Relaxed structures from a DFT study of these cases:
- Ti (P63/mmc)
- pseudomorphic Ti on bare WC(0001), ending in W

They can include metastable forms and reference structures, such as a clean host or a free molecule. Learned potentials proposed many of the starting structures, and made any amorphous part.

Whole layers (C3TiW4, net moment 1.9 μB), relaxed in r2SCAN+rVV10 with the first 3 atoms held:
8
Lattice="2.5176 1.4536 0 -2.5176 1.4536 0 0 0 30.5" pbc="T T F"
W 0 0 2
C -0.839 1.454 3.416
W 0 0 4.833
C -0.839 1.454 6.254
W 0 0 7.668
C -0.839 1.454 9.099
W 0 0 10.489
Ti -0.827 1.475 12.858

Whole layers (C3TiW4, net moment 1.3 μB), relaxed in r2SCAN+rVV10 with the first 3 atoms held:
8
Lattice="2.5176 1.4536 0 -2.5176 1.4536 0 0 0 30.5" pbc="T T F"
W 0 0 2
C -0.839 1.454 3.416
W 0 0 4.833
C -0.839 1.454 6.252
W 2.516 1.454 7.668
C -0.846 1.454 9.096
W -2.506 1.454 10.493
Ti 0 1.454 12.79

Whole layers (C3TiW4, net moment 0.5 μB), relaxed in PBEsol with the first 3 atoms held:
8
Lattice="2.5176 1.4536 0 -2.5176 1.4536 0 0 0 30.5" pbc="T T F"
W 0 0 2
C -0.839 1.454 3.416
W 0 0 4.833
C -0.84 1.454 6.246
W 2.516 1.454 7.661
C -0.845 1.454 9.082
W -2.509 1.454 10.477
Ti -0.015 1.454 12.767

Whole layers (C3TiW4, net moment 0.5 μB), relaxed in rev-vdW-DF2 with the first 3 atoms held:
8
Lattice="2.5176 1.4536 0 -2.5176 1.4536 0 0 0 30.5" pbc="T T F"
W 0 0 2
C -0.839 1.454 3.416
W 0 0 4.833
C -0.84 1.454 6.258
W 2.516 1.454 7.683
C -0.844 1.454 9.114
W -2.509 1.454 10.522
Ti -0.02 1.454 12.833

Whole layers (C3TiW4, net moment 0.7 μB), relaxed in RPBE with the first 3 atoms held:
8
Lattice="2.5176 1.4536 0 -2.5176 1.4536 0 0 0 30.5" pbc="T T F"
W 0 0 2
C -0.839 1.454 3.416
W 0 0 4.833
C -0.84 1.454 6.27
W 2.516 1.453 7.704
C -0.844 1.453 9.148
W -2.51 1.453 10.562
Ti -0.033 1.454 12.92

Whole layers (C3Ti2W4, net moment 0.9 μB), relaxed in r2SCAN+rVV10 with the first 3 atoms held:
9
Lattice="2.5176 1.4536 0 -2.5176 1.4536 0 0 0 30.5" pbc="T T F"
W 0 0 2
C -0.839 1.454 3.416
W 0 0 4.833
C -0.84 1.453 6.251
W 2.517 1.453 7.668
C -0.839 1.453 9.097
W -2.506 1.452 10.483
Ti 0.022 1.451 12.874
Ti -1.712 1.45 15.09

Whole layers (C3Ti2W4, net moment 2.3 μB), relaxed in r2SCAN+rVV10 with the first 3 atoms held:
9
Lattice="2.5176 1.4536 0 -2.5176 1.4536 0 0 0 30.5" pbc="T T F"
W 0 0 2
C -0.839 1.454 3.416
W 0 0 4.833
C -0.839 1.454 6.252
W 0 0.001 7.669
C -0.841 1.455 9.098
W -2.508 1.456 10.486
Ti 0.02 1.459 12.861
Ti 0.014 0.009 15.152

Whole layers (C3Ti2W4, net moment 2.3 μB), relaxed in r2SCAN+rVV10 with the first 3 atoms held:
9
Lattice="2.5176 1.4536 0 -2.5176 1.4536 0 0 0 30.5" pbc="T T F"
W 0 0 2
C -0.839 1.454 3.416
W 0 0 4.833
C -0.839 1.454 6.251
W 2.517 1.454 7.668
C -0.842 1.453 9.097
W -2.508 1.453 10.486
Ti 0.024 1.444 12.856
Ti -1.253 0.746 15.178

Whole layers (C3Ti2W4, net moment 1.1 μB), relaxed in r2SCAN+rVV10 with the first 3 atoms held:
9
Lattice="2.5176 1.4536 0 -2.5176 1.4536 0 0 0 30.5" pbc="T T F"
W 0 0 2
C -0.839 1.454 3.416
W 0 0 4.833
C -0.839 1.453 6.252
W 0 2.906 7.669
C -0.84 1.453 9.095
W -0.001 2.906 10.484
Ti -0.838 1.454 12.915
Ti 0.841 1.454 15.132

Whole layers (C3Ti2W4, net moment 0.9 μB), relaxed in r2SCAN+rVV10 with the first 3 atoms held:
9
Lattice="2.5176 1.4536 0 -2.5176 1.4536 0 0 0 30.5" pbc="T T F"
W 0 0 2
C -0.839 1.454 3.416
W 0 0 4.833
C -0.839 1.454 6.251
W 0 0.001 7.668
C -0.839 1.453 9.098
W -0.006 2.897 10.483
Ti 1.249 2.164 12.875
Ti -0.402 2.212 15.091

Whole layers (C3Ti2W4, net moment 1 μB), relaxed in r2SCAN+rVV10 with the first 3 atoms held:
9
Lattice="2.5176 1.4536 0 -2.5176 1.4536 0 0 0 30.5" pbc="T T F"
W 0 0 2
C -0.839 1.454 3.416
W 0 0 4.833
C -0.84 1.453 6.252
W -2.517 1.453 7.668
C -0.838 1.453 9.099
W -2.509 1.453 10.484
Ti 0.043 1.452 12.885
Ti 1.759 1.45 15.102

Whole layers (C3Ti2W4, net moment 0.4 μB), relaxed in PBEsol with the first 3 atoms held:
9
Lattice="2.5176 1.4536 0 -2.5176 1.4536 0 0 0 30.5" pbc="T T F"
W 0 0 2
C -0.839 1.454 3.416
W 0 0 4.833
C -0.84 1.453 6.246
W 2.517 1.453 7.66
C -0.839 1.453 9.085
W -2.505 1.453 10.466
Ti 0.004 1.453 12.835
Ti -1.73 1.453 15.004

Whole layers (C3Ti2W4, net moment 0.3 μB), relaxed in rev-vdW-DF2 with the first 3 atoms held:
9
Lattice="2.5176 1.4536 0 -2.5176 1.4536 0 0 0 30.5" pbc="T T F"
W 0 0 2
C -0.839 1.454 3.416
W 0 0 4.833
C -0.84 1.454 6.258
W 2.517 1.454 7.681
C -0.839 1.454 9.116
W -2.505 1.454 10.511
Ti 0.003 1.455 12.896
Ti -1.728 1.455 15.085

Whole layers (C3Ti2W4, net moment 0.8 μB), relaxed in RPBE with the first 3 atoms held:
9
Lattice="2.5176 1.4536 0 -2.5176 1.4536 0 0 0 30.5" pbc="T T F"
W 0 0 2
C -0.839 1.454 3.416
W 0 0 4.833
C -0.84 1.454 6.27
W 2.516 1.454 7.703
C -0.84 1.453 9.15
W -2.507 1.454 10.553
Ti -0.016 1.453 12.983
Ti -1.745 1.453 15.243

Whole layers (C3Ti3W4, net moment 1 μB), relaxed in r2SCAN+rVV10 with the first 3 atoms held:
10
Lattice="2.5176 1.4536 0 -2.5176 1.4536 0 0 0 30.5" pbc="T T F"
W 0 0 2
C -0.839 1.454 3.416
W 0 0 4.833
C -0.84 1.454 6.251
W 2.515 1.453 7.669
C -0.845 1.453 9.096
W -2.509 1.453 10.488
Ti 0.015 1.454 12.841
Ti -1.731 1.453 15.248
Ti 1.621 1.453 17.472

Whole layers (C3Ti3W4, net moment 2.4 μB), relaxed in r2SCAN+rVV10 with the first 3 atoms held:
10
Lattice="2.5176 1.4536 0 -2.5176 1.4536 0 0 0 30.5" pbc="T T F"
W 0 0 2
C -0.839 1.454 3.416
W 0 0 4.833
C -0.84 1.454 6.252
W 2.516 1.454 7.668
C -0.843 1.454 9.097
W -2.508 1.454 10.486
Ti 0.029 1.454 12.852
Ti -1.704 1.454 15.181
Ti 0.782 1.454 17.486

Whole layers (C3Ti3W4, net moment 1.2 μB), relaxed in r2SCAN+rVV10 with the first 3 atoms held:
10
Lattice="2.5176 1.4536 0 -2.5176 1.4536 0 0 0 30.5" pbc="T T F"
W 0 0 2
C -0.839 1.454 3.416
W 0 0 4.833
C -0.84 1.454 6.251
W 2.517 1.454 7.669
C -0.844 1.454 9.096
W -2.514 1.454 10.487
Ti -0.003 1.453 12.854
Ti 1.729 1.453 15.253
Ti -1.635 1.453 17.481

Whole layers (C3Ti3W4, net moment 2.4 μB), relaxed in r2SCAN+rVV10 with the first 3 atoms held:
10
Lattice="2.5176 1.4536 0 -2.5176 1.4536 0 0 0 30.5" pbc="T T F"
W 0 0 2
C -0.839 1.454 3.416
W 0 0 4.833
C -0.84 1.454 6.251
W 2.516 1.454 7.668
C -0.842 1.454 9.097
W -2.513 1.454 10.486
Ti -0.039 1.454 12.865
Ti 1.671 1.454 15.191
Ti -0.817 1.454 17.499

Whole layers (C3Ti3W4, net moment 2.1 μB), relaxed in r2SCAN+rVV10 with the first 3 atoms held:
10
Lattice="2.5176 1.4536 0 -2.5176 1.4536 0 0 0 30.5" pbc="T T F"
W 0 0 2
C -0.839 1.454 3.416
W 0 0 4.833
C -0.84 1.453 6.252
W -0.001 2.906 7.668
C -0.84 1.452 9.097
W -0.001 2.906 10.486
Ti -0.849 1.442 12.895
Ti 0.827 1.438 15.326
Ti -0.013 2.891 17.561

Whole layers (C3Ti3W4, net moment 2.1 μB), relaxed in r2SCAN+rVV10 with the first 3 atoms held:
10
Lattice="2.5176 1.4536 0 -2.5176 1.4536 0 0 0 30.5" pbc="T T F"
W 0 0 2
C -0.839 1.454 3.416
W 0 0 4.833
C -0.839 1.454 6.253
W 0 0 7.668
C -0.839 1.453 9.098
W -2.517 1.453 10.486
Ti -0.832 1.448 12.891
Ti 0.847 1.446 15.323
Ti -0.832 1.446 17.548

Whole layers (C3Ti3W4, net moment 1.2 μB), relaxed in r2SCAN+rVV10 with the first 3 atoms held:
10
Lattice="2.5176 1.4536 0 -2.5176 1.4536 0 0 0 30.5" pbc="T T F"
W 0 0 2
C -0.839 1.454 3.416
W 0 0 4.833
C -0.84 1.454 6.251
W 2.517 1.454 7.668
C -0.844 1.454 9.096
W -2.514 1.454 10.487
Ti -0.005 1.453 12.849
Ti 1.742 1.453 15.243
Ti 0.04 1.453 17.456

Whole layers (C3Ti3W4, net moment 3.3 μB), relaxed in r2SCAN+rVV10 with the first 3 atoms held:
10
Lattice="2.5176 1.4536 0 -2.5176 1.4536 0 0 0 30.5" pbc="T T F"
W 0 0 2
C -0.839 1.454 3.416
W 0 0 4.833
C -0.84 1.453 6.252
W 2.517 1.453 7.668
C -0.843 1.453 9.097
W -2.511 1.453 10.486
Ti 0.001 1.454 12.854
Ti -2.495 1.459 15.251
Ti -1.241 2.182 17.545

Whole layers (C3Ti3W4, net moment 0.1 μB), relaxed in r2SCAN+rVV10 with the first 3 atoms held:
10
Lattice="2.5176 1.4536 0 -2.5176 1.4536 0 0 0 30.5" pbc="T T F"
W 0 0 2
C -0.839 1.454 3.416
W 0 0 4.833
C -0.839 1.453 6.251
W 2.517 1.453 7.668
C -0.844 1.452 9.096
W -2.509 1.453 10.488
Ti 0.007 1.444 12.846
Ti -1.287 0.761 15.33
Ti 0.384 0.782 17.531

Whole layers (C3Ti3W4), relaxed in r2SCAN+rVV10 with the first 3 atoms held:
10
Lattice="2.5176 1.4536 0 -2.5176 1.4536 0 0 0 30.5" pbc="T T F"
W 0 0 2
C -0.839 1.454 3.416
W 0 0 4.833
C -0.84 1.453 6.251
W 2.517 1.453 7.668
C -0.844 1.452 9.096
W -2.509 1.453 10.488
Ti -0.002 1.442 12.845
Ti 1.19 2.207 15.328
Ti -0.481 2.183 17.532

Whole layers (C3Ti3W4, net moment 3.4 μB), relaxed in r2SCAN+rVV10 with the first 3 atoms held:
10
Lattice="2.5176 1.4536 0 -2.5176 1.4536 0 0 0 30.5" pbc="T T F"
W 0 0 2
C -0.839 1.454 3.416
W 0 0 4.833
C -0.839 1.454 6.251
W 0 0 7.668
C -0.841 1.453 9.097
W -2.508 1.453 10.487
Ti 0.015 1.442 12.854
Ti -1.29 0.769 15.27
Ti 1.229 0.768 17.56

Whole layers (C3Ti3W4, net moment 1.1 μB), relaxed in r2SCAN+rVV10 with the first 3 atoms held:
10
Lattice="2.5176 1.4536 0 -2.5176 1.4536 0 0 0 30.5" pbc="T T F"
W 0 0 2
C -0.839 1.454 3.416
W 0 0 4.833
C -0.84 1.454 6.251
W 2.515 1.453 7.669
C -0.845 1.454 9.095
W -2.508 1.453 10.488
Ti -0.001 1.454 12.839
Ti -1.743 1.453 15.231
Ti -0.05 1.453 17.444

Whole layers (C3Ti3W4, net moment 0.1 μB), relaxed in PBEsol with the first 3 atoms held:
10
Lattice="2.5176 1.4536 0 -2.5176 1.4536 0 0 0 30.5" pbc="T T F"
W 0 0 2
C -0.839 1.454 3.416
W 0 0 4.833
C -0.84 1.454 6.246
W 2.515 1.454 7.661
C -0.845 1.454 9.082
W -2.509 1.454 10.47
Ti -0.031 1.454 12.812
Ti -1.816 1.454 15.171
Ti -0.11 1.454 17.317

Whole layers (C3Ti3W4), relaxed in rev-vdW-DF2 with the first 3 atoms held:
10
Lattice="2.5176 1.4536 0 -2.5176 1.4536 0 0 0 30.5" pbc="T T F"
W 0 0 2
C -0.839 1.454 3.416
W 0 0 4.833
C -0.84 1.454 6.257
W 2.515 1.454 7.683
C -0.845 1.454 9.114
W -2.508 1.454 10.515
Ti -0.033 1.454 12.874
Ti -1.811 1.454 15.254
Ti -0.104 1.454 17.423

Whole layers (C3Ti3W4, net moment 0.9 μB), relaxed in RPBE with the first 3 atoms held:
10
Lattice="2.5176 1.4536 0 -2.5176 1.4536 0 0 0 30.5" pbc="T T F"
W 0 0 2
C -0.839 1.454 3.416
W 0 0 4.833
C -0.84 1.454 6.27
W 2.515 1.454 7.704
C -0.846 1.454 9.148
W -2.511 1.454 10.556
Ti -0.042 1.454 12.956
Ti -1.804 1.454 15.406
Ti -0.102 1.455 17.66
